Relaxed structures: Rb2Li2ZrS4

The Li and Zr atoms of Rb2Li2ZrS4 were arranged in different patterns on the sites that they share. All patterns used one cell of 18 atoms with 6 of these sites, and the atoms and the lattice relaxed.

Rb2Li2ZrS4 (P2), C222 order with 100% unlike pairs, relaxed in PBEsol (VASP):
{"group": "P2", "cell": {"a": 6.002, "b": 5.979, "c": 7.226, "beta": 114.53}, "sites": [["Li", "1a", 0, 0, 0], ["Li", "1c", 0.5, 0.5, 0], ["Rb", "1b", 0, 0.2671, 0.5], ["Rb", "1d", 0.5, 0.7328, 0.5], ["S", "2e", 0.1656, 0.7658, 0.7988], ["S", "2e", 0.3668, 0.2342, 0.2012], ["Zr", "1c", 0.5, 0, 0]]}

Rb2Li2ZrS4 (C222), C222 order with 50% unlike pairs, relaxed in PBEsol (VASP):
{"group": "C222", "cell": {"a": 5.604, "b": 13.604, "c": 5.909}, "sites": [["Li", "2a", 0, 0, 0], ["Li", "2b", 0, 0.5, 0], ["Rb", "4k", 0.25, 0.25, 0.244], ["S", "8l", 0.2338, 0.3991, 0.7494], ["Zr", "2c", 0, 0.5, 0.5]]}
